Relaxed crystal structures

VBr3 (R-3c), relaxed in r2SCAN+U:
{"group": "R-3c", "cell": {"a": 6.45, "c": 17.278}, "sites": [["V", "6b", 0, 0, 0], ["Br", "18e", 0.6571, 0, 0.25]]}

MnVBr4 (P21/c), relaxed in r2SCAN+U:
{"group": "P2_1/c", "cell": {"a": 7.911, "b": 6.149, "c": 7.592, "beta": 121.13}, "sites": [["V", "2a", 0, 0, 0], ["Mn", "2b", 0.5, 0, 0], ["Br", "4e", 0.1649, 0.2643, 0.3338], ["Br", "4e", 0.6702, 0.2715, 0.3373]]}

CrVBr4 (C2/c), relaxed in r2SCAN+U:
{"group": "C2/c", "cell": {"a": 10.585, "b": 10.738, "c": 7.681, "beta": 131.67}, "sites": [["V", "4a", 0, 0, 0], ["Cr", "4d", 0.25, 0.25, 0.5], ["Br", "8f", 0.2347, 0.0084, 0.4665], ["Br", "8f", 0.9837, 0.2459, 0.9858]]}
